Relaxed point defects in TaGe (P213)

Each is one defect in a periodic cell, named by the atoms that it adds and removes. Nearby atoms may have rearranged, and its site needn't be the most stable one. Unless it was free, the lattice is the bulk crystal's, which may come from another functional.

One interstitial Be atom (BeGe32Ta32), relaxed in r2SCAN with the lattice free:
65
Lattice="10.2368 -0.0166 -0.0167 -0.0167 10.2368 -0.0167 -0.0167 -0.0167 10.2368" pbc="T T T"
Ge 8.15 9.713 0.447
Ta 5.679 0.543 0.544
Ge 3.041 4.612 0.483
Ge 8.168 4.59 0.455
Ta 0.549 5.677 0.54
Ta 5.701 5.661 0.474
Ge 3.02 9.741 0.453
Ta 0.558 0.556 0.553
Ta 9.644 8.216 1.939
Ta 4.52 8.271 1.928
Ge 7.188 2.028 2.025
Ge 2.055 2.052 2.049
Ta 4.549 3.114 1.951
Ta 9.656 3.101 1.971
Ge 2.03 7.186 2.025
Ge 7.171 7.164 1.998
Ge 4.641 5.772 2.839
Ge 4.614 0.486 3.036
Ge 9.743 0.455 3.015
Ge 9.697 5.591 3.002
Ta 1.956 4.547 3.111
Ta 7.059 4.517 3.083
Ta 7.087 9.635 3.082
Ta 1.976 9.653 3.098
Be 4.22 4.218 4.215
Ta 8.274 1.931 4.515
Ta 3.116 1.954 4.544
Ta 3.089 7.057 4.514
Ta 8.199 7.068 4.504
Ge 5.775 2.842 4.636
Ge 0.489 3.039 4.609
Ge 5.578 8.137 4.572
Ge 0.461 8.165 4.587
Ge 8.14 4.575 5.573
Ge 3.008 9.695 5.588
Ge 8.144 9.692 5.567
Ta 0.545 0.547 5.674
Ta 5.663 0.477 5.695
Ta 0.479 5.698 5.658
Ta 5.661 5.659 5.656
Ge 2.844 4.639 5.769
Ta 4.519 3.086 7.054
Ta 9.638 3.085 7.082
Ge 7.145 7.143 7.14
Ta 4.509 8.197 7.065
Ta 9.631 8.2 7.066
Ge 2.031 2.028 7.183
Ge 7.166 2.001 7.165
Ge 2.003 7.168 7.161
Ge 9.716 0.45 8.145
Ge 4.577 5.576 8.134
Ge 9.694 5.569 8.139
Ge 4.593 0.458 8.163
Ta 7.07 4.507 8.194
Ta 1.944 9.642 8.213
Ta 7.071 9.628 8.197
Ta 1.933 4.518 8.268
Ta 8.219 1.942 9.639
Ta 3.088 7.085 9.632
Ta 8.202 7.069 9.626
Ta 3.103 1.974 9.651
Ge 0.458 3.018 9.738
Ge 5.593 3.005 9.692
Ge 0.453 8.148 9.711
Ge 5.572 8.142 9.689
